Relaxed surfaces of GaTaO4 (C2/m)

Miller indices refer to the conventional cell with roughly a = 12.6 Å, b = 3.8 Å, c = 6.6 Å, beta = 107.8°. A slab's termination, or an adsorbate's site, needn't be the most stable one. Unless it was free, the lattice is the bulk crystal's, which may come from another functional.

A (001) slab (8 Ga, 32 O and 8 Ta atoms), relaxed in r2SCAN:
48
Lattice="1.9014 6.244 0 -7.6057 0 0 0 0 25.7989" pbc="T T F"
O -3.792 0.085 6.165
O -0.024 0.101 6.158
O -3.828 3.915 6.287
O 0.013 3.913 6.286
O -5.709 2.259 6.444
O -1.91 2.325 6.43
Ga -5.711 4.506 6.568
Ga -1.908 4.481 6.566
Ta -3.811 1.844 6.789
Ta -0.005 1.854 6.791
O -5.711 4.545 8.43
O -1.907 4.539 8.428
O -3.801 1.71 8.583
O -0.014 1.712 8.586
Ta -5.71 4.388 10.226
Ta -1.908 4.387 10.225
O -3.809 3.925 10.399
O -0.006 3.927 10.4
Ga -3.809 1.824 10.463
Ga -0.007 1.824 10.464
O -5.711 2.296 10.726
O -1.908 2.296 10.73
O -5.71 6.191 10.816
O -1.909 6.191 10.814
O -5.71 4.279 12.486
O -1.908 4.279 12.485
O -3.809 1.93 12.572
O -0.006 1.93 12.573
Ga -5.71 2.402 12.836
Ga -1.908 2.402 12.836
O -5.711 0.3 12.902
O -1.908 0.3 12.9
Ta -5.711 6.082 13.075
Ta -1.908 6.083 13.075
O -5.709 2.515 14.716
O -1.908 2.515 14.716
O -5.711 5.928 14.871
O -1.907 5.928 14.871
Ta -5.71 2.376 16.51
Ta -1.907 2.377 16.51
Ga -5.71 5.976 16.733
Ga -1.907 5.978 16.733
O -3.809 1.928 16.863
O -0.006 1.934 16.862
O -5.713 0.311 17.014
O -1.906 0.311 17.014
O -5.709 4.132 17.138
O -1.909 4.134 17.137

A (001) slab with H2O added as an adsorbate (8 Ga, 2 H, 33 O and 8 Ta atoms), relaxed in r2SCAN with the first 14 atoms held:
51
Lattice="1.9014 6.244 0 -7.6057 0 0 0 0 25.7989" pbc="T T F"
O -3.792 0.085 6.165
O -0.024 0.101 6.158
O -3.828 3.915 6.287
O 0.013 3.913 6.286
O -5.709 2.259 6.444
O -1.91 2.325 6.43
Ga -5.711 4.506 6.568
Ga -1.908 4.481 6.566
Ta -3.811 1.844 6.789
Ta -0.005 1.854 6.791
O -5.711 4.545 8.43
O -1.907 4.539 8.428
O -3.801 1.71 8.583
O -0.014 1.712 8.586
Ta -5.703 4.373 10.223
Ta -1.903 4.385 10.225
O -3.807 3.918 10.389
O -0.007 3.914 10.395
Ga -3.817 1.826 10.466
Ga -0.001 1.828 10.466
O -5.704 2.304 10.724
O -1.919 2.297 10.736
O -5.713 6.183 10.814
O -1.923 6.19 10.82
O -0.008 1.925 12.539
O -5.69 4.281 12.488
O -1.912 4.279 12.473
O -3.818 1.929 12.616
Ga -1.911 2.401 12.84
O -5.709 0.328 12.926
O -1.913 0.295 12.909
Ga -5.723 2.411 12.903
Ta -5.719 6.091 13.043
Ta -1.918 6.075 13.077
O -1.814 2.483 14.707
O -5.881 2.591 14.77
O -5.671 5.955 14.847
O -1.906 5.814 14.865
Ta -1.928 2.353 16.508
Ta -5.713 2.61 16.585
O -3.865 2.558 16.645
Ga -5.362 6.093 16.645
Ga -1.877 5.819 16.727
O 0.004 1.727 16.909
O -5.472 0.37 17.038
O -5.914 4.4 17.12
O -2.291 0.552 17.165
O -1.7 4.065 17.261
H -5.688 1.294 18.893
O -5.655 2.263 18.924
H -6.482 2.56 19.323

A (001) slab with H2O added as an adsorbate (8 Ga, 2 H, 33 O and 8 Ta atoms), relaxed in r2SCAN with the first 14 atoms held:
51
Lattice="1.9014 6.244 0 -7.6057 0 0 0 0 25.7989" pbc="T T F"
O -3.792 0.085 6.165
O -0.024 0.101 6.158
O -3.828 3.915 6.287
O 0.013 3.913 6.286
O -5.709 2.259 6.444
O -1.91 2.325 6.43
Ga -5.711 4.506 6.568
Ga -1.908 4.481 6.566
Ta -3.811 1.844 6.789
Ta -0.005 1.854 6.791
O -5.711 4.545 8.43
O -1.907 4.539 8.428
O -3.801 1.71 8.583
O -0.014 1.712 8.586
Ta -5.713 4.392 10.228
Ta -1.906 4.388 10.225
O -3.81 3.929 10.4
O -0.006 3.916 10.398
Ga -3.807 1.824 10.459
Ga -0.008 1.81 10.466
O -5.706 2.291 10.731
O -1.912 2.292 10.726
O -1.901 6.193 10.814
O 1.88 6.184 10.824
O -0.005 1.904 12.549
O -5.72 4.283 12.502
O -1.904 4.283 12.461
O -3.807 1.918 12.573
Ga -5.717 2.396 12.804
Ga -1.899 2.4 12.813
O -5.72 0.263 12.904
O -1.908 0.296 12.942
Ta -5.714 6.072 13.131
Ta -1.914 6.076 13.07
O -5.745 2.449 14.658
O -1.784 2.612 14.664
O -5.732 5.914 14.943
O -1.935 5.888 14.87
Ta -5.693 2.408 16.456
Ta -1.869 2.5 16.458
O -3.756 2.589 16.672
Ga -1.846 5.911 16.725
O 0.021 1.748 16.788
Ga 1.489 5.995 16.803
O -2.125 0.51 17.026
O -6.093 4.119 17.051
O -1.586 4.176 17.225
O -5.243 0.574 17.251
H -6.198 0.093 18.189
O -5.228 6.044 18.581
H -5.16 5.113 18.827

A (001) slab with H2O added as an adsorbate (8 Ga, 2 H, 33 O and 8 Ta atoms), relaxed in r2SCAN with the first 14 atoms held:
51
Lattice="1.9014 6.244 0 -7.6057 0 0 0 0 25.7989" pbc="T T F"
O -3.792 0.085 6.165
O -0.024 0.101 6.158
O -3.828 3.915 6.287
O 0.013 3.913 6.286
O -5.709 2.259 6.444
O -1.91 2.325 6.43
Ga -5.711 4.506 6.568
Ga -1.908 4.481 6.566
Ta -3.811 1.844 6.789
Ta -0.005 1.854 6.791
O -5.711 4.545 8.43
O -1.907 4.539 8.428
O -3.801 1.71 8.583
O -0.014 1.712 8.586
Ta -5.714 4.396 10.229
Ta -1.906 4.387 10.225
O -3.81 3.93 10.401
O -0.006 3.913 10.399
Ga -3.805 1.823 10.458
Ga -0.01 1.808 10.466
O -5.705 2.289 10.731
O -1.913 2.292 10.725
O -1.895 6.192 10.817
O 1.875 6.185 10.82
O -0.008 1.9 12.547
O -5.719 4.286 12.502
O -1.904 4.282 12.463
O -3.804 1.914 12.571
Ga -5.718 2.395 12.787
Ga -1.898 2.397 12.811
O -5.719 0.261 12.895
O -1.909 0.288 12.958
Ta -5.711 6.07 13.146
Ta -1.917 6.074 13.072
O -5.748 2.447 14.635
O -1.781 2.61 14.661
O -1.956 5.887 14.877
O -5.711 5.917 14.956
Ta -5.706 2.421 16.43
Ta -1.87 2.474 16.453
O -3.764 2.562 16.65
Ga -1.799 5.866 16.719
O 0.037 1.744 16.765
Ga 1.52 5.988 16.846
O -2.111 0.497 17.018
O -6.146 4.101 16.986
O -1.592 4.143 17.238
O -5.181 0.561 17.291
H -5.924 0.13 17.954
O -5.189 6.019 18.507
H -5.168 5.115 18.837

A (001) slab with NH3 added as an adsorbate (8 Ga, 3 H, 1 N, 32 O and 8 Ta atoms), relaxed in r2SCAN with the first 14 atoms held:
52
Lattice="1.9014 6.244 0 -7.6057 0 0 0 0 25.7989" pbc="T T F"
O -3.792 0.085 6.165
O -0.024 0.101 6.158
O -3.828 3.915 6.287
O 0.013 3.913 6.286
O -5.709 2.259 6.444
O -1.91 2.325 6.43
Ga -5.711 4.506 6.568
Ga -1.908 4.481 6.566
Ta -3.811 1.844 6.789
Ta -0.005 1.854 6.791
O -5.711 4.545 8.43
O -1.907 4.539 8.428
O -3.801 1.71 8.583
O -0.014 1.712 8.586
Ta -5.71 4.39 10.228
Ta -1.901 4.386 10.225
O -3.81 3.918 10.397
O -0.007 3.899 10.392
Ga -3.809 1.827 10.458
Ga -0.01 1.809 10.466
O -5.706 2.294 10.736
O -1.917 2.295 10.73
O -1.912 6.191 10.812
O 1.861 6.179 10.821
O -0.007 1.892 12.542
O -5.716 4.286 12.509
O -1.895 4.285 12.458
O -3.812 1.912 12.58
Ga -5.722 2.392 12.804
Ga -1.9 2.396 12.808
O -5.727 0.264 12.91
O -1.915 0.308 12.959
Ta -5.725 6.072 13.141
Ta -1.926 6.075 13.07
O -5.775 2.438 14.657
O -1.745 2.632 14.655
O -1.944 5.871 14.869
O -5.743 5.912 14.954
Ta -1.863 2.514 16.445
Ta -5.683 2.395 16.455
O -3.749 2.636 16.605
Ga -1.87 5.921 16.721
O 0.01 1.756 16.804
Ga 1.486 5.989 16.819
O -2.142 0.531 17.029
O -6.083 4.11 17.079
O -1.594 4.187 17.244
O -5.243 0.604 17.264
H -6.349 0.088 18.559
N -5.431 6.087 18.751
H -5.511 5.182 19.195
H -0.167 0.564 19.308

A (001) slab with NH3 added as an adsorbate (8 Ga, 3 H, 1 N, 32 O and 8 Ta atoms), relaxed in r2SCAN with the first 14 atoms held:
52
Lattice="1.9014 6.244 0 -7.6057 0 0 0 0 25.7989" pbc="T T F"
O -3.792 0.085 6.165
O -0.024 0.101 6.158
O -3.828 3.915 6.287
O 0.013 3.913 6.286
O -5.709 2.259 6.444
O -1.91 2.325 6.43
Ga -5.711 4.506 6.568
Ga -1.908 4.481 6.566
Ta -3.811 1.844 6.789
Ta -0.005 1.854 6.791
O -5.711 4.545 8.43
O -1.907 4.539 8.428
O -3.801 1.71 8.583
O -0.014 1.712 8.586
Ta -5.703 4.371 10.223
Ta -1.904 4.383 10.224
O -3.806 3.916 10.39
O -0.008 3.916 10.395
Ga -3.82 1.827 10.466
Ga 0.001 1.83 10.465
O -5.706 2.305 10.721
O -1.917 2.297 10.736
O -5.708 6.184 10.815
O -1.926 6.19 10.821
O -0.005 1.931 12.547
O -5.692 4.28 12.49
O -1.911 4.277 12.474
O -3.821 1.93 12.61
Ga -1.913 2.4 12.841
O -5.708 0.325 12.934
O -1.914 0.302 12.895
Ga -5.722 2.415 12.919
Ta -5.72 6.094 13.036
Ta -1.916 6.075 13.071
O -1.852 2.481 14.715
O -5.848 2.585 14.787
O -5.689 5.977 14.84
O -1.883 5.81 14.859
Ta -1.921 2.356 16.518
Ta -5.704 2.61 16.614
Ga -5.331 6.1 16.628
O -3.857 2.596 16.725
Ga -1.876 5.823 16.717
O -0.001 1.725 16.905
O -5.457 0.391 17.006
O -5.905 4.425 17.113
O -2.316 0.575 17.194
O -1.685 4.073 17.272
N -5.774 2.437 18.977
H -5.764 1.47 19.281
H -6.624 2.884 19.299
H -4.984 2.923 19.382

A (001) slab with NH3 added as an adsorbate (8 Ga, 3 H, 1 N, 32 O and 8 Ta atoms), relaxed in r2SCAN with the first 14 atoms held:
52
Lattice="1.9014 6.244 0 -7.6057 0 0 0 0 25.7989" pbc="T T F"
O -3.792 0.085 6.165
O -0.024 0.101 6.158
O -3.828 3.915 6.287
O 0.013 3.913 6.286
O -5.709 2.259 6.444
O -1.91 2.325 6.43
Ga -5.711 4.506 6.568
Ga -1.908 4.481 6.566
Ta -3.811 1.844 6.789
Ta -0.005 1.854 6.791
O -5.711 4.545 8.43
O -1.907 4.539 8.428
O -3.801 1.71 8.583
O -0.014 1.712 8.586
Ta -5.714 4.394 10.228
Ta -1.906 4.387 10.225
O -3.811 3.929 10.401
O -0.006 3.916 10.399
Ga -3.808 1.825 10.458
Ga -0.007 1.808 10.467
O -5.706 2.292 10.732
O -1.912 2.29 10.725
O -1.901 6.193 10.811
O 1.881 6.183 10.825
O -0.003 1.903 12.548
O -5.722 4.286 12.511
O -1.903 4.281 12.455
O -3.809 1.917 12.573
Ga -5.717 2.396 12.805
Ga -1.899 2.397 12.807
O -5.721 0.259 12.907
O -1.907 0.297 12.937
Ta -5.714 6.074 13.141
Ta -1.914 6.074 13.064
O -5.755 2.438 14.659
O -1.779 2.614 14.657
O -1.925 5.872 14.861
O -5.74 5.936 14.957
Ta -1.873 2.506 16.45
Ta -5.69 2.393 16.457
O -3.753 2.586 16.676
Ga -1.866 5.918 16.713
O 0.008 1.78 16.831
Ga 1.508 5.994 16.826
O -2.132 0.515 17.025
O -6.047 4.119 17.069
O -5.28 0.561 17.215
O -1.593 4.183 17.234
H -6.355 0.079 18.576
N -5.444 6.105 18.764
H -5.548 5.212 19.228
H -0.169 0.605 19.297
